Relaxed surfaces of ZrW2PbS6 (P63/m)

Miller indices refer to the conventional cell with roughly a = 5.8 Å, c = 15.1 Å. A slab's termination, or an adsorbate's site, needn't be the most stable one. Unless it was free, the lattice is the bulk crystal's, which may come from another functional.

A (21-32) slab (12 Pb, 72 S, 24 W and 12 Zr atoms), relaxed in r2SCAN with the first 44 atoms held:
120
Lattice="15.271 0 0 4.3631 15.5988 0 0 0 25.9819" pbc="T T F"
S 6.965 14.517 11.15
S 4.085 3.534 11.211
S 7.244 6.722 11.166
S 3.551 11.342 11.244
Zr 2.182 5.196 11.462
W 11.999 12.996 11.462
S 10.487 6.839 11.634
S 10.209 14.634 11.618
Pb 14.18 1.373 11.768
Pb 8.726 9.172 11.768
S 7.244 3.711 11.918
S 6.965 11.506 11.902
W 5.454 5.349 12.073
Zr 15.271 13.148 12.073
S 13.902 7.003 12.292
S 13.368 14.811 12.325
S 10.487 3.827 12.386
S 10.209 11.623 12.37
W 8.726 5.501 12.684
W 18.543 13.301 12.684
S 13.902 3.992 13.044
S 17.061 7.18 12.999
S 16.783 14.975 12.983
S 13.368 11.799 13.077
Zr 11.999 5.654 13.295
W 6.545 13.453 13.295
S 5.033 7.297 13.467
S 4.755 15.092 13.451
Pb 8.726 1.831 13.601
Pb 3.272 9.63 13.601
S 16.783 11.963 13.735
S 1.79 4.168 13.751
W 15.271 5.807 13.906
Zr 9.817 13.606 13.906
S 8.448 7.461 14.125
S 5.033 4.285 14.219
S 4.755 12.08 14.203
S 7.914 15.268 14.158
W 3.272 5.959 14.517
W 13.089 13.759 14.517
S 11.607 7.637 14.832
S 11.329 15.433 14.816
S 8.448 4.449 14.877
S 7.914 12.257 14.91
S 13.377 12.24 6.987
S 14.577 4.164 7.11
S 2.821 5.751 7.489
Pb 15.627 10.601 7.471
S 6.086 13.799 7.737
S 18.199 11.851 7.811
S 6.054 5.931 7.9
Zr 12.004 4.461 7.956
S 2.832 2.904 8.164
Pb 4.398 7.966 8.193
Pb 9.755 0.523 8.275
W 7.486 12.184 8.288
S 9.799 5.912 8.367
W 16.301 4.499 8.514
Zr 11.192 12.267 8.453
S 6.085 2.958 8.608
S 9.258 13.881 8.607
S 6.168 10.417 8.72
S 9.795 3.062 9.033
W 4.315 4.603 9.01
W 14.252 12.389 9.238
S 12.692 6.295 9.396
S 9.307 10.853 9.37
S 12.491 14.136 9.399
Zr 7.706 4.751 9.562
Pb 4.38 1.138 9.746
W 17.261 12.489 9.707
S 15.665 14.249 9.733
S 15.902 6.435 9.784
S 12.708 3.288 10.042
S 12.526 11.007 10.147
Zr 5.52 12.664 10.173
W 10.898 4.907 10.351
S 18.797 14.283 10.412
S 15.931 3.345 10.534
S 4.066 6.557 10.508
S 15.679 11.024 10.693
W 8.807 12.838 10.801
W 14.234 5.069 10.88
Zr 6.538 6.083 15.084
W 16.397 13.906 15.127
S 14.805 7.819 15.193
S 14.581 15.579 15.283
Pb 3.212 2.145 15.595
S 11.364 12.395 15.574
S 11.648 4.632 15.67
W 9.84 6.251 15.775
Zr 4.409 14.088 15.757
S 13.362 0.156 16.01
S 14.822 4.702 16.019
S 3.079 7.965 16.044
S 14.578 12.494 16.008
W 13.134 6.423 16.236
W 7.671 14.244 16.374
S 1.587 0.323 16.753
S 2.945 5.011 16.811
S 17.76 12.693 16.763
Zr 16.124 6.599 16.851
W 10.864 14.319 16.868
S 9.055 8.268 16.996
S 4.771 0.348 17.195
W 4.729 6.653 17.233
S 6.129 4.807 17.347
Pb 7.447 10.896 17.273
S 5.913 13.031 17.547
Zr 14.322 14.446 17.453
W 7.418 6.752 17.72
S 9.11 13.045 17.905
Pb 12.208 1.666 18
S 9.263 5.242 18.002
W 16.967 14.523 17.992
S 14.088 6.872 18.353
Pb 11.032 7.164 18.601
S 5.791 8.193 18.623
S 12.108 14.758 18.684
S 15.671 14.309 19.763
